Relaxed point defects in Y2CuGe3 (Fmmm)

Each is one defect in a periodic cell, named by the atoms that it adds and removes. Nearby atoms may have rearranged, and its site needn't be the most stable one. Unless it was free, the lattice is the bulk crystal's, which may come from another functional.

Fe in place of one Cu atom (Cu9FeGe30Y20, net moment 1.6 μB), relaxed in PBEsol:
60
Lattice="-7.9743 4.0942 7.0905 -3.9871 -8.1884 -7.0905 7.9743 -24.5653 -14.1809" pbc="T T T"
Cu -0.016 -28.666 -16.557
Ge 0.006 -26.704 -15.399
Ge 3.981 -26.521 -15.399
Y -1.933 -24.572 -14.181
Y 1.935 -24.566 -14.172
Y 6.039 -24.559 -14.198
Ge -3.976 -26.539 -12.982
Ge 4.012 -22.611 -12.966
Ge 0.008 -22.45 -12.972
Cu -3.996 -24.586 -11.797
Ge -0.025 -24.572 -11.754
Cu 0 -20.471 -11.833
Ge 3.999 -20.474 -11.763
Y -1.996 -22.516 -10.632
Y 1.992 -22.518 -10.637
Y -1.992 -18.425 -10.637
Y 1.996 -18.426 -10.632
Y -1.994 -14.33 -10.634
Cu -3.971 -20.465 -9.466
Ge 0 -20.471 -9.531
Ge -3.925 -16.376 -9.511
Cu -0.006 -16.369 -9.461
Ge 3.983 -16.377 -9.494
Ge -4.022 -18.507 -8.302
Ge -0.002 -18.337 -8.313
Ge 0.024 -14.412 -8.295
Ge -4.011 -14.248 -8.295
Ge 3.985 -14.206 -8.319
Y -5.942 -16.372 -7.116
Y -2.044 -16.374 -7.09
Y -1.943 -12.286 -7.09
Y 1.954 -12.287 -7.116
Ge -7.982 -14.398 -5.881
Ge -0.001 -14.428 -5.863
Ge -3.986 -14.232 -5.863
Ge -3.999 -10.309 -5.891
Ge -0.025 -10.143 -5.876
Ge -7.949 -12.276 -4.663
Cu -3.978 -12.262 -4.707
Ge -0.012 -12.28 -4.672
Cu 0.012 -8.185 -4.716
Ge -3.987 -8.188 -4.648
Y -1.994 -14.33 -3.546
Y -5.957 -10.193 -3.524
Y -2.021 -10.194 -3.525
Y -5.953 -6.183 -3.525
Y -2.017 -6.184 -3.524
Ge -8.036 -8.189 -2.421
Fe -3.987 -8.188 -2.389
Ge -3.983 -4.094 -2.403
Cu 0.006 -4.102 -2.37
Ge -3.985 -6.265 -1.229
Ge -7.939 -6.059 -1.212
Ge 0.002 -2.134 -1.222
Y -10.026 -4.101 -0.017
Y -5.922 -4.093 0.009
Y -2.054 -4.087 0
Ge -7.979 -2.138 1.209
Ge -3.982 -1.957 1.209
Cu -3.999 -0.003 2.375
